Relaxed structures from a DFT study of gaseous Mo(CNMe); name: (methyl isocyanide)molybdenum

They can include metastable forms and fragments. An ion may have rearranged or come apart. Learned potentials proposed many of the starting structures.

The neutral form of Mo(CNMe) (2 C, 3 H, 1 Mo and 1 N atoms, quintet), relaxed in ωB97X-D3(BJ):
7
pbc="F F F"
Mo 0.004 -3.029 1.098
C -0.393 -1.217 0.607
N -0.718 -0.072 0.329
C 0.126 0.885 -0.374
H -0.386 1.204 -1.285
H 1.104 0.465 -0.633
H 0.262 1.765 0.258

The cation of Mo(CNMe) (2 C, 3 H, 1 Mo and 1 N atoms, charge +1, sextet), relaxed in ωB97X-D3(BJ):
7
pbc="F F F"
Mo 0.984 1.788 3.015
C 0.4 0.727 1.226
N 0.09 0.162 0.273
C -0.298 -0.542 -0.913
H 0.175 -0.062 -1.77
H -1.383 -0.496 -1.004
H 0.033 -1.576 -0.827

The anion of Mo(CNMe) (2 C, 3 H, 1 Mo and 1 N atoms, charge -1, quartet), relaxed in ωB97X-D3(BJ):
7
pbc="F F F"
Mo 0.106 -2.971 1.035
C -0.433 -1.187 0.62
N -0.799 -0.025 0.357
C 0.112 0.861 -0.362
H -0.361 1.195 -1.293
H 1.066 0.373 -0.6
H 0.308 1.754 0.243
